Relaxed point defects in Ag2SnTe2Se (Cmc21)

Each is one defect in a periodic cell, named by the atoms that it adds and removes. Nearby atoms may have rearranged, and its site needn't be the most stable one. Unless it was free, the lattice is the bulk crystal's, which may come from another functional.

Sb in place of one Te atom (Ag16SbSe8Sn8Te15, charge +1), relaxed in r2SCAN+rVV10:
48
Lattice="0 -7.6246 7.2447 0 -7.6246 -7.2447 13.4554 0 0" pbc="T T T"
Sb 1.537 -6.761 -4.757
Se 6.329 -6.475 -4.653
Se 13.429 -10.325 -4.56
Te 12.266 -6.458 -4.554
Te 4.5 -10.256 -4.538
Te 8.982 -10.027 -4.486
Ag 2.176 -9.127 -3.615
Sn 6.676 -8.878 -3.613
Ag 11.34 -8.845 -3.644
Ag 7.995 -4.872 -3.491
Ag 4.829 -4.666 -3.382
Sn 1.699 -4.213 -3.243
Se 13.311 -4.967 -1.226
Se 13.437 -12.628 -1.028
Te 8.962 -5.139 -0.958
Se 6.721 -1.208 -0.988
Te 4.463 -12.684 -0.889
Te 11.166 -8.951 -0.904
Se 6.761 -8.882 -0.945
Te 2.245 -8.85 -0.91
Te 2.2 -1.36 -0.903
Te 9.024 -12.78 -0.814
Te 4.384 -5.196 -0.774
Te 11.191 -1.324 -0.788
Ag 2.165 -13.961 -0.123
Sn 6.713 -14.003 -0.053
Sn 0.003 -10.166 -0.053
Ag 4.574 -10.072 -0.036
Sn 6.733 -6.425 -0.027
Ag 11.334 -6.363 -0.024
Ag 1.8 -6.247 -0.036
Sn 13.411 -2.725 0.027
Ag 8.817 -2.565 0.028
Ag 4.606 -2.512 -0.047
Ag 11.345 -13.972 0.112
Ag 8.877 -10.178 0.084
Se 13.243 -10.446 2.516
Se 6.804 -6.366 2.65
Te 4.385 -9.881 2.694
Te 2.24 -6.377 2.68
Te 11.163 -6.341 2.715
Te 9.034 -10.137 2.827
Ag 1.688 -8.898 3.604
Sn 6.769 -8.809 3.585
Ag 4.595 -5.235 3.618
Sn 13.446 -5.121 3.579
Ag 11.457 -8.875 3.743
Ag 8.926 -5.008 3.664

Sb in place of one Te atom (Ag16SbSe8Sn8Te15, charge +3), relaxed in r2SCAN+rVV10:
48
Lattice="0 -7.6246 7.2447 0 -7.6246 -7.2447 13.4554 0 0" pbc="T T T"
Sb 1.823 -6.813 -4.952
Se 6.435 -6.547 -4.656
Se 0.102 -10.308 -4.561
Te 12.539 -6.511 -4.554
Te 4.604 -10.31 -4.539
Te 9.06 -10.08 -4.468
Ag 11.413 -8.905 -3.687
Ag 2.339 -9.155 -3.644
Sn 6.764 -8.908 -3.572
Ag 8.103 -4.945 -3.533
Sn 1.088 -4.364 -3.486
Ag 4.886 -4.904 -3.393
Se 13.294 -4.929 -1.121
Se 13.373 -12.611 -1.014
Te 11.122 -8.912 -0.965
Te 8.915 -5.06 -0.951
Se 6.677 -1.208 -1.004
Te 2.255 -8.776 -0.946
Se 6.755 -8.842 -0.905
Te 4.496 -12.585 -0.786
Te 4.308 -5.249 -0.787
Te 2.244 -1.376 -0.848
Te 9.029 -12.749 -0.745
Te 11.157 -1.265 -0.742
Ag 2.167 -13.927 -0.415
Sn 13.449 -10.109 -0.154
Sn 6.71 -14.03 -0.05
Ag 11.235 -6.335 -0.096
Ag 4.627 -2.6 -0.059
Sn 6.702 -6.377 -0.001
Sn 13.4 -2.624 0.034
Ag 8.766 -2.485 0.047
Ag 8.86 -10.125 0.073
Ag 4.555 -9.953 0.076
Ag 1.753 -6.233 0.069
Ag 11.306 -13.921 0.195
Se 13.137 -10.137 2.458
Te 11.157 -6.272 2.643
Se 6.789 -6.36 2.684
Te 8.997 -10.151 2.799
Te 4.389 -10.06 2.803
Te 2.255 -6.46 2.76
Sn 6.727 -8.816 3.574
Sn 0.003 -5.135 3.574
Ag 1.831 -9.054 3.661
Ag 4.565 -5.269 3.714
Ag 8.901 -5.053 3.74
Ag 11.234 -8.757 3.792

Sb in place of one Te atom (Ag16SbSe8Sn8Te15, charge +2, atomic moments summing to 0.6 μB), relaxed in r2SCAN+rVV10:
48
Lattice="0 -7.6246 7.2447 0 -7.6246 -7.2447 13.4554 0 0" pbc="T T T"
Sb 1.553 -6.774 -4.798
Se 6.366 -6.48 -4.659
Se 0.029 -10.327 -4.552
Te 12.306 -6.555 -4.614
Te 4.53 -10.232 -4.54
Te 9.001 -10.034 -4.508
Ag 2.23 -9.124 -3.589
Sn 6.714 -8.867 -3.604
Ag 11.375 -8.934 -3.604
Ag 8.014 -4.877 -3.484
Ag 4.836 -4.737 -3.371
Sn 1.638 -4.207 -3.244
Se 13.283 -4.935 -1.226
Se 13.447 -12.629 -1.008
Te 8.966 -5.134 -0.951
Se 6.709 -1.187 -0.997
Te 4.454 -12.668 -0.856
Te 11.146 -8.972 -0.891
Se 6.751 -8.871 -0.935
Te 2.227 -8.796 -0.896
Te 2.212 -1.406 -0.925
Te 9.031 -12.757 -0.829
Te 4.374 -5.184 -0.755
Te 11.155 -1.334 -0.774
Ag 2.17 -14.005 -0.182
Sn 6.72 -13.989 -0.059
Sn 0.004 -10.156 -0.041
Ag 4.55 -10.042 -0.045
Sn 6.724 -6.414 -0.02
Ag 11.32 -6.385 -0.041
Ag 1.77 -6.195 -0.018
Sn 13.402 -2.701 0.036
Ag 8.772 -2.566 0.014
Ag 4.622 -2.508 -0.043
Ag 11.338 -13.979 0.067
Ag 8.835 -10.175 0.105
Se 13.219 -10.399 2.532
Te 4.393 -9.951 2.696
Te 2.26 -6.382 2.684
Se 6.788 -6.346 2.656
Te 11.177 -6.316 2.697
Te 9.014 -10.127 2.838
Ag 1.763 -8.922 3.569
Sn 6.744 -8.789 3.582
Ag 4.581 -5.205 3.646
Sn 0.012 -5.136 3.588
Ag 8.921 -5.009 3.654
Ag 11.392 -8.838 3.76

Sb in place of one Te atom (Ag32SbSe16Sn16Te31, charge -1), relaxed in r2SCAN+rVV10:
96
Lattice="0 -15.2491 0 -13.4554 -7.6246 0 0 -7.6246 -14.4894" pbc="T T T"
Ag -11.384 -29.208 -14.472
Ag -8.813 -25.481 -14.471
Ag -4.594 -25.365 -14.468
Ag -11.324 -21.6 -14.478
Ag -2.079 -21.616 -14.472
Ag -8.822 -17.754 -14.477
Ag -4.597 -17.789 -14.484
Se -6.728 -21.632 -11.878
Se -0.033 -17.884 -11.852
Se -6.7 -14.021 -11.866
Se -0.002 -10.244 -11.89
Sb -11.023 -14.064 -11.821
Te -2.267 -13.946 -11.766
Te -8.966 -25.383 -11.726
Te -11.173 -21.602 -11.735
Te -2.252 -21.464 -11.734
Te -8.999 -17.75 -11.728
Te -4.473 -17.763 -11.738
Te -4.425 -10.107 -11.727
Sn -13.276 -28.037 -10.998
Ag -11.387 -24.251 -10.895
Sn -6.706 -24.084 -10.934
Ag -8.821 -20.37 -10.851
Sn -13.448 -20.32 -10.949
Ag -2.105 -16.552 -10.866
Ag -11.425 -16.543 -10.87
Sn -6.733 -16.472 -10.928
Ag -8.871 -12.747 -10.912
Ag -2.038 -8.82 -10.941
Ag -4.656 -20.363 -10.807
Ag -4.609 -12.719 -10.843
Se -13.408 -20.292 -8.271
Se -6.727 -8.871 -8.251
Se -0.018 -5.063 -8.271
Se -6.705 -16.481 -8.247
Te -9 -12.806 -8.159
Te -2.251 -8.975 -8.183
Te -11.208 -24.208 -8.14
Te -9.003 -20.382 -8.108
Te -4.46 -20.399 -8.082
Te -2.263 -16.558 -8.119
Te -11.206 -16.521 -8.139
Te -4.464 -12.747 -8.103
Sn -6.734 -21.667 -7.303
Sn -0.008 -17.881 -7.335
Sn -13.436 -17.837 -7.315
Ag -8.847 -17.728 -7.301
Sn -6.728 -14.024 -7.292
Ag -2.052 -13.919 -7.29
Ag -8.844 -10.185 -7.319
Ag -2.078 -6.382 -7.251
Ag -11.353 -21.598 -7.199
Ag -4.612 -17.76 -7.215
Ag -11.395 -13.896 -7.201
Ag -4.609 -10.104 -7.228
Se -13.454 -17.851 -4.634
Se -6.735 -14.044 -4.61
Te -8.975 -10.11 -4.558
Se -6.742 -6.419 -4.624
Se -0.012 -2.619 -4.649
Te -11.212 -21.564 -4.468
Te -4.469 -17.771 -4.476
Te -8.993 -17.716 -4.537
Te -11.176 -13.971 -4.472
Te -2.259 -13.93 -4.542
Te -4.457 -10.141 -4.488
Te -2.264 -6.301 -4.503
Ag -8.827 -20.329 -3.687
Ag -2.087 -16.535 -3.669
Sn -13.439 -12.683 -3.673
Ag -8.814 -12.703 -3.651
Ag -11.366 -8.965 -3.684
Sn -6.722 -8.865 -3.663
Ag -2.071 -8.92 -3.659
Ag -11.378 -16.598 -3.587
Sn -6.727 -16.488 -3.647
Ag -4.622 -12.778 -3.636
Sn -0.022 -12.653 -3.633
Ag -4.655 -5.148 -3.601
Se -13.439 -20.306 -0.962
Se -6.729 -16.506 -0.972
Se -13.426 -12.693 -0.994
Se -6.7 -8.876 -0.985
Te -8.984 -20.439 -0.929
Te -11.169 -16.61 -0.853
Te -2.238 -16.585 -0.915
Te -4.449 -12.791 -0.888
Te -8.981 -12.747 -0.893
Te -11.176 -8.961 -0.931
Te -2.245 -8.976 -0.904
Te -4.453 -5.129 -0.863
Sn -6.725 -14.031 -0.066
Sn -13.426 -10.225 -0.076
Sn -6.712 -6.409 -0.052
Sn -13.443 -17.848 -0.006
Ag -2.079 -6.359 -0.034

Sb in place of one Te atom (Ag32SbSe16Sn16Te31, atomic moments summing to 0.6 μB), relaxed in r2SCAN+rVV10:
96
Lattice="0 -15.2491 0 -13.4554 -7.6246 0 0 -7.6246 -14.4894" pbc="T T T"
Sn -13.449 -25.496 -14.486
Ag -4.606 -25.423 -14.473
Ag -11.348 -21.643 -14.464
Ag -2.079 -21.625 -14.468
Ag -4.598 -17.806 -14.48
Ag -11.328 -29.173 -14.392
Se -6.675 -14.055 -11.86
Te -9.016 -25.39 -11.76
Se -6.72 -21.703 -11.842
Se -0.014 -17.879 -11.834
Se -13.4 -17.815 -11.825
Te -8.945 -17.76 -11.765
Sb -10.984 -14.032 -11.75
Te -11.166 -21.555 -11.724
Te -2.223 -21.519 -11.726
Te -4.433 -17.78 -11.731
Te -2.232 -13.929 -11.742
Te -4.437 -10.142 -11.726
Sn -13.305 -28.02 -10.959
Ag -11.391 -24.164 -10.884
Sn -6.725 -24.16 -10.903
Ag -8.786 -20.364 -10.865
Ag -4.613 -20.383 -10.853
Sn -13.432 -20.28 -10.892
Sn -6.687 -16.5 -10.895
Ag -2.073 -16.549 -10.865
Ag -8.741 -12.722 -10.852
Ag -2.064 -8.885 -10.888
Ag -11.283 -16.548 -10.811
Ag -4.594 -12.738 -10.845
Se -13.408 -20.313 -8.222
Se -6.689 -16.524 -8.222
Se -6.71 -8.911 -8.231
Se 0.001 -5.067 -8.226
Te -11.191 -24.239 -8.134
Te -8.981 -20.416 -8.126
Te -4.451 -20.436 -8.104
Te -11.173 -16.603 -8.073
Te -2.25 -16.583 -8.12
Te -9.002 -12.804 -8.128
Te -4.461 -12.804 -8.096
Te -2.251 -8.971 -8.136
Sn -13.453 -25.507 -7.293
Sn -6.72 -21.692 -7.298
Sn -13.454 -17.858 -7.275
Sn -6.728 -14.065 -7.279
Ag -11.33 -21.634 -7.231
Ag -8.782 -17.809 -7.236
Ag -4.582 -17.815 -7.229
Ag -11.379 -13.968 -7.218
Ag -2.052 -13.972 -7.242
Ag -8.823 -10.177 -7.249
Ag -4.599 -10.179 -7.234
Ag -2.059 -6.362 -7.23
Se -13.448 -17.844 -4.603
Se -6.722 -14.036 -4.602
Se -13.438 -10.222 -4.606
Se -6.714 -6.422 -4.623
Te -11.186 -21.542 -4.492
Te -4.442 -17.763 -4.479
Te -8.972 -17.718 -4.5
Te -11.169 -13.952 -4.472
Te -2.247 -13.923 -4.496
Te -8.985 -10.115 -4.503
Te -4.437 -10.131 -4.488
Te -2.242 -6.298 -4.483
Ag -8.792 -20.34 -3.68
Sn -6.705 -8.868 -3.661
Sn -13.451 -20.281 -3.625
Ag -11.35 -16.556 -3.61
Sn -6.699 -16.483 -3.64
Ag -2.068 -16.538 -3.635
Sn -13.429 -12.667 -3.648
Ag -8.802 -12.722 -3.621
Ag -4.615 -12.74 -3.617
Ag -11.352 -8.899 -3.619
Ag -2.068 -8.909 -3.62
Ag -4.619 -5.123 -3.617
Se -13.412 -20.333 -0.95
Se -6.712 -16.517 -0.962
Se -13.408 -12.678 -0.965
Se -6.7 -8.903 -0.984
Te -8.959 -20.432 -0.941
Te -11.186 -16.629 -0.863
Te -2.243 -16.606 -0.882
Te -8.994 -12.81 -0.877
Te -4.451 -12.807 -0.862
Te -2.242 -8.981 -0.875
Te -11.173 -8.92 -0.86
Te -4.436 -5.17 -0.865
Sn -6.704 -6.436 -0.058
Ag -8.811 -17.835 -0.018
Sn -6.719 -14.054 -0.028
Sn -13.429 -10.218 -0.023
Ag -8.829 -10.191 -0.028
Ag -2.059 -6.361 -0.002
